Relaxed structures: P-3m1 Sm2O2S(0001) on Fm-3m HoN(100)

7 cells of Sm2O2S(0001) on 8 of HoN(100), with [1-100] along [011]; the film is strained by +1.6% and +0.6% in the plane and −0.7% along its normal. The learned potential PET-MAD placed the film on the substrate, for up to three pairs of terminations. DFT then relaxed up to 6 Å on each side of the interface, with the rest of the substrate held and the rest of the film rigid, and the same atoms of each slab alone.

The interface (80 Ho, 80 N, 42 O, 21 S and 42 Sm atoms), relaxed in r2SCAN+rVV10:
265
Lattice="-6.8509 0 0 -3.4255 -13.7018 0 0 0 56" pbc="T T F"
Ho -8.564 -11.991 6.983
Ho -5.138 -11.991 6.983
N -6.855 -10.279 7.025
N -3.43 -10.279 7.025
Ho -8.564 -8.566 6.983
Ho -5.138 -8.566 6.983
N -6.855 -6.854 7.025
N -3.43 -6.854 7.025
Ho -5.138 -5.14 6.983
Ho -1.713 -5.14 6.983
N -6.855 -3.428 7.025
N -3.43 -3.428 7.025
Ho -5.138 -1.715 6.983
Ho -1.713 -1.715 6.983
N -3.43 -0.003 7.025
N -0.004 -0.003 7.025
N -8.568 -11.989 9.359
N -5.142 -11.989 9.359
Ho -6.849 -10.277 9.378
Ho -3.423 -10.277 9.378
N -8.568 -8.564 9.359
N -5.142 -8.564 9.359
Ho -6.849 -6.851 9.378
Ho -3.423 -6.851 9.378
N -5.142 -5.138 9.359
N -1.717 -5.138 9.359
Ho -6.849 -3.426 9.378
Ho -3.423 -3.426 9.378
N -5.142 -1.713 9.359
N -1.717 -1.713 9.359
Ho -6.849 0 9.378
Ho -3.423 0 9.378
Ho -8.564 -11.989 11.847
Ho -5.138 -11.989 11.847
N -6.851 -10.276 11.847
N -3.425 -10.276 11.847
Ho -8.564 -8.564 11.847
Ho -5.138 -8.564 11.847
N -6.851 -6.851 11.847
N -3.425 -6.851 11.847
Ho -5.138 -5.138 11.847
Ho -1.713 -5.138 11.847
N -6.851 -3.425 11.847
N -3.425 -3.425 11.847
Ho -5.138 -1.713 11.847
Ho -1.713 -1.713 11.847
N -3.425 0 11.847
N 0 0 11.847
N -8.564 -11.989 14.269
N -5.138 -11.989 14.269
Ho -6.851 -10.276 14.269
Ho -3.425 -10.276 14.269
N -8.564 -8.564 14.269
N -5.138 -8.564 14.269
Ho -6.851 -6.851 14.269
Ho -3.425 -6.851 14.269
N -5.138 -5.138 14.269
N -1.713 -5.138 14.269
Ho -6.851 -3.425 14.269
Ho -3.425 -3.425 14.269
N -5.138 -1.713 14.269
N -1.713 -1.713 14.269
Ho -3.425 0 14.269
Ho 0 0 14.269
Ho -8.564 -11.989 16.691
Ho -5.138 -11.989 16.691
N -6.851 -10.276 16.691
N -3.425 -10.276 16.691
Ho -8.564 -8.564 16.691
Ho -5.138 -8.564 16.691
N -6.851 -6.851 16.691
N -3.425 -6.851 16.691
Ho -5.138 -5.138 16.691
Ho -1.713 -5.138 16.691
N -6.851 -3.425 16.691
N -3.425 -3.425 16.691
Ho -5.138 -1.713 16.691
Ho -1.713 -1.713 16.691
N -3.425 0 16.691
N 0 0 16.691
N -8.564 -11.989 19.113
N -5.138 -11.989 19.113
Ho -6.851 -10.276 19.113
Ho -3.425 -10.276 19.113
N -8.564 -8.564 19.113
N -5.138 -8.564 19.113
Ho -6.851 -6.851 19.113
Ho -3.425 -6.851 19.113
N -5.138 -5.138 19.113
N -1.713 -5.138 19.113
Ho -6.851 -3.425 19.113
Ho -3.425 -3.425 19.113
N -5.138 -1.713 19.113
N -1.713 -1.713 19.113
Ho -3.425 0 19.113
Ho 0 0 19.113
Ho -8.564 -11.989 21.535
Ho -5.138 -11.989 21.535
N -6.851 -10.276 21.535
N -3.425 -10.276 21.535
Ho -8.564 -8.564 21.535
Ho -5.138 -8.564 21.535
N -6.851 -6.851 21.535
N -3.425 -6.851 21.535
Ho -5.138 -5.138 21.535
Ho -1.713 -5.138 21.535
N -6.851 -3.425 21.535
N -3.425 -3.425 21.535
Ho -5.138 -1.713 21.535
Ho -1.713 -1.713 21.535
N -3.425 0 21.535
N 0 0 21.535
N -8.564 -11.989 23.957
N -5.138 -11.989 23.957
Ho -6.851 -10.276 23.957
Ho -3.425 -10.276 23.957
N -8.564 -8.564 23.957
N -5.138 -8.564 23.957
Ho -6.851 -6.851 23.957
Ho -3.425 -6.851 23.957
N -5.138 -5.138 23.957
N -1.713 -5.138 23.957
Ho -6.851 -3.425 23.957
Ho -3.425 -3.425 23.957
N -5.138 -1.713 23.957
N -1.713 -1.713 23.957
Ho -3.425 0 23.957
Ho 0 0 23.957
N -3.442 -13.687 26.339
N -3.397 -3.414 26.333
Ho -8.594 -11.98 26.37
Ho -5.117 -11.969 26.362
N -6.86 -10.294 26.395
N -3.442 -10.272 26.387
Ho -8.568 -8.561 26.396
Ho -5.15 -8.548 26.395
N -6.866 -6.877 26.369
N -3.428 -6.845 26.389
Ho -5.132 -5.139 26.372
Ho -1.703 -5.148 26.381
N -6.858 -3.417 26.353
Ho -5.149 -1.736 26.353
Ho -1.68 -1.737 26.353
N -3.413 0 26.391
Ho -3.426 -0.034 28.603
N -8.555 -12.105 28.737
N -5.12 -5.038 28.678
N -5.09 -1.673 28.7
Ho -3.43 -13.693 28.775
N -5.129 -11.939 28.847
Ho -6.897 -10.394 28.784
Ho -3.47 -10.188 28.802
N -8.547 -8.669 28.832
N -5.124 -8.479 28.801
Ho -6.881 -6.925 28.811
Ho -3.473 -6.735 28.799
N -1.666 -5.201 28.784
Ho -6.793 -3.466 28.774
Ho -3.379 -3.373 28.76
N -1.666 -1.668 28.799
O -2.993 -3.313 30.898
O -3.664 -13.491 31.023
O -7.157 -11.052 31.029
O -3.671 -9.814 31.05
O -7.114 -7.28 31.038
O -3.712 -6.17 31.024
O -6.956 -3.648 31.01
Sm -4.962 -11.628 31.51
Sm -8.364 -9.182 31.548
Sm -1.591 -5.38 31.473
Sm -1.364 -1.85 31.514
Sm -8.425 -12.958 31.573
Sm -4.961 -7.891 31.632
Sm -4.863 -4.099 31.739
S -6.15 -13.576 33.27
S -5.95 -1.769 33.405
S -9.505 -11.509 33.519
S -6.069 -9.638 33.535
S -2.642 -7.635 33.55
S -6.055 -5.774 33.554
S -2.583 -3.765 33.649
Sm -3.737 -13.559 35.371
Sm -7.188 -11.569 35.384
Sm -3.768 -9.6 35.385
Sm -7.189 -7.666 35.383
Sm -3.751 -5.712 35.39
Sm -7.18 -3.767 35.376
Sm -3.767 -1.825 35.364
O -8.329 -13.544 35.97
O -4.904 -11.587 35.97
O -8.329 -9.63 35.97
O -4.904 -7.672 35.97
O -1.478 -5.715 35.97
O -4.904 -3.757 35.97
O -1.478 -1.8 35.97
O -3.754 -13.546 37.688
O -7.179 -11.588 37.688
O -3.754 -9.631 37.688
O -7.179 -7.673 37.688
O -3.754 -5.716 37.688
O -7.179 -3.759 37.688
O -3.754 -1.801 37.688
Sm -8.322 -13.545 38.285
Sm -4.897 -11.587 38.285
Sm -8.322 -9.63 38.285
Sm -4.897 -7.672 38.285
Sm -1.472 -5.715 38.285
Sm -4.897 -3.758 38.285
Sm -1.472 -1.8 38.285
S -6.039 -13.546 40.166
S -9.465 -11.589 40.166
S -6.039 -9.632 40.166
S -2.614 -7.674 40.166
S -6.039 -5.717 40.166
S -2.614 -3.759 40.166
S -6.039 -1.802 40.166
Sm -3.758 -13.545 42.045
Sm -7.184 -11.587 42.045
Sm -3.758 -9.63 42.045
Sm -7.184 -7.673 42.045
Sm -3.758 -5.715 42.045
Sm -7.184 -3.758 42.045
Sm -3.758 -1.8 42.045
O -8.329 -13.544 42.642
O -4.904 -11.587 42.642
O -8.329 -9.63 42.642
O -4.904 -7.672 42.642
O -1.478 -5.715 42.642
O -4.904 -3.757 42.642
O -1.478 -1.8 42.642
O -3.754 -13.546 44.36
O -7.179 -11.588 44.36
O -3.754 -9.631 44.36
O -7.179 -7.673 44.36
O -3.754 -5.716 44.36
O -7.179 -3.759 44.36
O -3.754 -1.801 44.36
Sm -8.329 -13.547 44.891
Sm -4.903 -11.59 44.891
Sm -8.329 -9.632 44.891
Sm -4.903 -7.675 44.891
Sm -1.478 -5.717 44.891
Sm -4.903 -3.76 44.891
Sm -1.478 -1.803 44.891
S -6.037 -13.545 46.727
S -9.462 -11.588 46.727
S -6.037 -9.631 46.727
S -2.611 -7.673 46.727
S -6.037 -5.716 46.727
S -2.611 -3.758 46.727
S -6.037 -1.801 46.727
Sm -3.752 -13.547 48.56
Sm -7.177 -11.589 48.56
Sm -3.752 -9.632 48.56
Sm -7.177 -7.674 48.56
Sm -3.752 -5.717 48.56
Sm -7.177 -3.76 48.56
Sm -3.752 -1.802 48.56
O -8.316 -13.544 49.105
O -4.89 -11.587 49.105
O -8.316 -9.629 49.105
O -4.89 -7.672 49.105
O -1.465 -5.715 49.105
O -4.89 -3.757 49.105
O -1.465 -1.8 49.105

The strained slab of P-3m1 Sm2O2S(0001) alone (42 O, 21 S and 42 Sm atoms), relaxed in r2SCAN+rVV10:
105
Lattice="-6.8509 0 0 -3.4255 -13.7018 0 0 0 32" pbc="T T F"
O -3.739 -13.58 6.892
O -7.168 -11.621 6.892
O -3.74 -9.671 6.893
O -7.161 -7.709 6.891
O -3.74 -5.752 6.891
O -7.163 -3.796 6.893
O -3.736 -1.836 6.891
Sm -8.301 -13.581 7.466
Sm -4.872 -11.623 7.465
Sm -8.298 -9.67 7.465
Sm -4.877 -7.709 7.465
Sm -1.449 -5.753 7.466
Sm -4.876 -3.796 7.465
Sm -1.452 -1.836 7.466
S -6.023 -13.582 9.342
S -9.448 -11.625 9.342
S -6.023 -9.667 9.343
S -2.598 -7.71 9.341
S -6.023 -5.752 9.342
S -2.597 -3.795 9.342
S -6.023 -1.837 9.342
Sm -3.738 -13.582 11.213
Sm -7.163 -11.624 11.214
Sm -3.739 -9.667 11.214
Sm -7.163 -7.71 11.213
Sm -3.737 -5.752 11.213
Sm -7.164 -3.795 11.213
Sm -3.738 -1.838 11.213
O -8.31 -13.582 11.804
O -4.885 -11.624 11.804
O -8.31 -9.667 11.804
O -4.885 -7.709 11.804
O -1.459 -5.752 11.804
O -4.885 -3.795 11.804
O -1.459 -1.837 11.804
O -3.735 -13.583 13.523
O -7.16 -11.625 13.523
O -3.735 -9.668 13.523
O -7.16 -7.711 13.523
O -3.735 -5.753 13.523
O -7.16 -3.796 13.523
O -3.735 -1.838 13.523
Sm -8.304 -13.582 14.12
Sm -4.878 -11.624 14.12
Sm -8.304 -9.667 14.12
Sm -4.878 -7.709 14.12
Sm -1.453 -5.752 14.12
Sm -4.878 -3.795 14.12
Sm -1.453 -1.837 14.12
S -6.021 -13.584 16
S -9.446 -11.626 16
S -6.021 -9.669 16
S -2.595 -7.711 16
S -6.021 -5.754 16
S -2.595 -3.797 16
S -6.021 -1.839 16
Sm -3.739 -13.582 17.879
Sm -7.165 -11.624 17.879
Sm -3.739 -9.667 17.879
Sm -7.165 -7.71 17.879
Sm -3.739 -5.752 17.879
Sm -7.165 -3.795 17.879
Sm -3.739 -1.837 17.879
O -8.31 -13.582 18.476
O -4.885 -11.624 18.476
O -8.31 -9.667 18.476
O -4.885 -7.709 18.476
O -1.459 -5.752 18.476
O -4.885 -3.795 18.476
O -1.459 -1.837 18.476
O -3.735 -13.583 20.195
O -7.16 -11.625 20.195
O -3.735 -9.668 20.195
O -7.16 -7.711 20.195
O -3.735 -5.753 20.195
O -7.16 -3.796 20.195
O -3.735 -1.838 20.195
Sm -8.31 -13.584 20.725
Sm -4.884 -11.627 20.725
Sm -8.31 -9.669 20.725
Sm -4.884 -7.712 20.725
Sm -1.459 -5.755 20.725
Sm -4.884 -3.797 20.725
Sm -1.459 -1.84 20.725
S -6.018 -13.582 22.561
S -9.443 -11.625 22.561
S -6.018 -9.668 22.561
S -2.592 -7.71 22.561
S -6.018 -5.753 22.561
S -2.592 -3.796 22.561
S -6.018 -1.838 22.561
Sm -3.733 -13.584 24.394
Sm -7.158 -11.626 24.394
Sm -3.733 -9.669 24.394
Sm -7.158 -7.712 24.394
Sm -3.733 -5.754 24.394
Sm -7.158 -3.797 24.394
Sm -3.733 -1.839 24.394
O -8.297 -13.581 24.939
O -4.872 -11.624 24.939
O -8.297 -9.666 24.939
O -4.872 -7.709 24.939
O -1.446 -5.752 24.939
O -4.872 -3.794 24.939
O -1.446 -1.837 24.939
